Relaxed point defects in HoPdCu4 (Cmmm)

Each is one defect in a periodic cell, named by the atoms that it adds and removes. Nearby atoms may have rearranged, and its site needn't be the most stable one. Unless it was free, the lattice is the bulk crystal's, which may come from another functional.

One interstitial H atom (Cu8HHo2Pd2), relaxed in r2SCAN with the lattice free:
13
Lattice="-4.8667 -0.0196 0 -12.1483 4.5336 -4.0582 12.1483 -4.5335 -4.0582" pbc="T T T"
Ho -4.816 -0.005 -8.075
Cu 1.337 -2.333 -6.017
Cu 3.742 -2.215 -6.017
Pd -2.414 0 -6.017
H -4.158 0.652 -6.017
Cu -8.451 2.285 -6.017
Cu 4.947 -2.868 -4.001
Cu 2.49 -1.606 -3.991
Ho -4.816 -0.005 -3.96
Cu -7.201 1.666 -3.976
Cu -9.658 2.927 -3.986
Cu 1.245 -2.205 -1.959
Pd -2.361 0.026 -1.959
